Relaxed surfaces of As2Te2Se (R-3m)

Miller indices refer to the conventional cell with roughly a = 4.0 Å, c = 31.2 Å. A slab's termination, or an adsorbate's site, needn't be the most stable one. Unless it was free, the lattice is the bulk crystal's, which may come from another functional.

A (0001) slab (4 As, 2 Se and 4 Te atoms), relaxed in r2SCAN+rVV10:
10
Lattice="3.9749 0 0 -1.9874 3.4423 0 0 0 30.579" pbc="T T F"
Te 0 0 7.132
As 1.987 1.147 8.737
Se 0 2.295 10.398
As 0 0 12.052
Te 1.987 1.147 13.67
Te 0 2.295 16.909
As 0 0 18.527
Se 1.987 1.147 20.181
As 0 2.295 21.842
Te 0 0 23.447

A (0001) slab (6 As, 3 Se and 6 Te atoms), relaxed in r2SCAN+rVV10 with the first 5 atoms held:
15
Lattice="3.9749 0 0 -1.9874 3.4423 0 0 0 40.2853" pbc="T T F"
Te 0 2.295 16.836
As 0 0 18.471
Se 1.987 1.147 20.143
As 0 2.295 21.814
Te 0 0 23.449
Te 0 0 7.055
As 1.987 1.147 8.66
Se 0 2.295 10.325
As 0 0 11.982
Te 1.987 1.147 13.601
Te 1.987 1.147 26.685
As 0 2.295 28.304
Se 0 0 29.96
As 1.987 1.147 31.626
Te 0 2.295 33.23
